Relaxed crystal structures

KNbO3 (R3m), relaxed in HSE06:
{"group": "R3m", "cell": {"a": 7.151, "c": 9.954}, "sites": [["K", "3a", 0, 0, 0], ["Nb", "3a", 0, 0, 0.662], ["O", "9b", 0.4646, 0.5354, 0.398]]}

NbIO6 (R-3), relaxed in HSE06:
{"group": "R-3", "cell": {"a": 5.164, "c": 13.106}, "sites": [["Nb", "3a", 0, 0, 0], ["I", "3b", 0, 0, 0.5], ["O", "18f", 0.0869, 0.3442, 0.0855]]}

KBaHfNbO6 (F-43m), relaxed in r2SCAN:
{"group": "F-43m", "cell": {"a": 8.186}, "sites": [["K", "4c", 0.25, 0.25, 0.25], ["Ba", "4d", 0.75, 0.75, 0.75], ["Nb", "4a", 0, 0, 0], ["Hf", "4b", 0.5, 0.5, 0.5], ["O", "24f", 0.2445, 0, 0]]}
